Relaxed point defects in Cu2HgSnS4 (I-42m)

Each is one defect in a periodic cell, named by the atoms that it adds and removes. Nearby atoms may have rearranged, and its site needn't be the most stable one. Unless it was free, the lattice is the bulk crystal's, which may come from another functional.

One interstitial Ne atom (Cu12Hg6NeS24Sn6), relaxed in r2SCAN:
49
Lattice="2.7935 -8.3805 -5.4646 2.7935 8.3805 -5.4646 8.3805 -2.7935 5.4646" pbc="T T T"
Cu 5.587 -2.8 -8.185
Cu 8.318 0.04 -8.038
S 6.94 -4.252 -6.989
S 4.261 -1.344 -6.987
S 6.901 1.373 -6.956
S 4.209 4.2 -7.046
S 9.845 -1.361 -6.891
Sn 5.531 5.532 -5.514
Hg 2.873 -8.353 -5.429
Sn 5.582 -5.571 -5.447
Hg 8.356 -2.826 -5.412
Sn 5.58 0.002 -5.432
S 6.928 -6.898 -3.919
S 9.862 -4.26 -3.899
S 4.248 -4.233 -3.914
S 12.534 -1.352 -3.902
S 6.918 -1.336 -3.894
S 4.252 1.344 -3.891
S 9.855 1.348 -3.941
S 6.928 4.253 -3.92
S 4.239 6.899 -3.899
Cu 2.803 -5.584 -2.753
Cu 8.437 -0.034 -2.778
Cu 8.385 -5.588 -2.732
Cu 5.577 -2.791 -2.705
Cu 11.194 -2.805 -2.714
Cu 2.793 -0.009 -2.719
Cu 5.594 2.82 -2.743
Cu 8.501 5.538 -2.646
S 7.182 1.535 -1.643
S 9.728 -7.045 -1.533
S 7.056 -4.126 -1.543
S 4.126 -1.457 -1.544
S 9.734 -1.473 -1.542
S 1.472 1.469 -1.544
S 9.813 4.135 -1.51
Hg 5.681 0.259 -0.196
Sn 8.42 -8.377 0.032
Hg 11.161 -5.579 -0.001
Hg 5.596 -5.544 0.008
Sn 8.373 -2.778 0.013
Hg 11.156 -0.027 0.015
Sn 8.445 2.83 0.022
Ne 4.278 -1.31 1.336
S 9.724 -4.118 1.539
S 7.066 -1.4 1.505
S 9.735 1.45 1.56
Cu 8.4 -5.592 2.701
Cu 8.387 0.002 2.734

One interstitial Ne atom (Cu12Hg6NeS24Sn6, charge -2), relaxed in r2SCAN:
49
Lattice="2.7935 -8.3805 -5.4646 2.7935 8.3805 -5.4646 8.3805 -2.7935 5.4646" pbc="T T T"
Cu 5.645 -2.81 -8.174
Cu 8.372 -0.016 -8.207
Cu 5.593 2.717 -8.201
S 9.8 -1.385 -7.004
S 4.289 -1.317 -7.028
S 6.945 1.309 -6.97
S 4.235 4.178 -7.044
S 6.978 -4.243 -6.933
Hg 2.895 -2.825 -5.535
Sn 5.503 5.566 -5.472
Sn 5.644 -5.625 -5.432
Sn 11.16 -0.094 -5.436
Sn 5.577 -0.003 -5.425
Hg 8.328 2.772 -5.368
Hg 8.492 -2.889 -5.345
S 6.935 -7.007 -3.934
S 4.253 -4.302 -3.919
S 12.535 -1.419 -3.917
S 6.916 -1.335 -3.905
S 9.843 1.277 -3.93
S 4.252 1.374 -3.933
S 6.865 4.298 -3.915
S 4.221 6.94 -3.925
S 9.627 -4.156 -3.577
Cu 5.58 -2.806 -2.761
Cu 2.767 0.028 -2.813
Cu 11.152 -2.758 -2.678
Cu 8.364 0.013 -2.701
Cu 5.602 2.813 -2.704
Cu 8.198 -5.617 -2.519
S 9.922 4.268 -2.019
S 4.015 -1.532 -1.627
S 7.145 1.578 -1.573
S 9.717 -1.395 -1.479
S 1.509 1.398 -1.478
S 9.702 -7.106 -1.443
S 6.918 -4.108 -1.425
Hg 5.603 -0.024 -0.452
Hg 11.059 5.46 -0.138
Sn 8.364 -2.764 0.017
Hg 11.06 0.103 0.086
Sn 8.606 3.181 0.063
Ne 6.978 1.474 1.281
S 9.809 -4.147 1.407
S 7.006 -1.349 1.423
S 9.78 1.402 1.72
Cu 8.489 -5.681 2.587
Cu 5.558 -2.691 2.615
Cu 8.427 -0.108 2.841

One interstitial Ne atom (Cu12Hg6NeS24Sn6, charge -1, atomic moments summing to 0.7 μB), loosely relaxed in r2SCAN:
49
Lattice="2.7935 -8.3805 -5.4646 2.7935 8.3805 -5.4646 8.3805 -2.7935 5.4646" pbc="T T T"
Cu 5.613 -2.801 -8.181
Cu 5.583 2.759 -8.182
S 6.964 -4.232 -6.965
S 4.273 -1.326 -7.007
S 9.829 -1.344 -7.004
S 6.939 1.324 -6.993
S 4.218 4.202 -7.021
Hg 2.864 -2.796 -5.476
Sn 5.523 5.552 -5.455
Sn 5.637 -5.596 -5.441
Hg 8.439 -2.812 -5.402
Sn 5.585 0.01 -5.442
Sn 11.164 -0.044 -5.425
Hg 8.353 2.774 -5.423
S 6.932 -6.98 -3.948
S 4.249 -4.29 -3.918
S 12.522 -1.373 -3.898
S 6.917 -1.333 -3.913
S 9.834 1.318 -3.914
S 4.252 1.363 -3.925
S 6.916 4.283 -3.911
S 4.245 6.929 -3.903
S 9.77 -4.197 -3.795
Cu 5.59 -2.811 -2.775
Cu 2.767 0.022 -2.812
Cu 5.595 -8.382 -2.743
Cu 11.163 -2.787 -2.7
Cu 8.369 0.007 -2.721
Cu 5.599 2.818 -2.727
Cu 8.262 -5.561 -2.6
S 4.004 -1.556 -1.652
S 9.858 4.249 -1.744
S 7.071 1.502 -1.579
S 6.976 -4.107 -1.488
S 9.724 -1.427 -1.52
S 1.513 1.428 -1.508
S 9.719 -7.065 -1.438
Hg 5.529 -0.125 -0.348
Sn 8.376 -2.767 0
Sn 8.51 2.966 -0.028
Hg 11.165 5.567 -0.023
Hg 11.105 0.048 0.059
Ne 6.933 1.377 1.299
S 9.741 -4.138 1.475
S 7.027 -1.409 1.472
S 9.762 1.443 1.63
Cu 8.428 -5.617 2.667
Cu 5.594 -2.726 2.671
Cu 8.438 -0.079 2.84
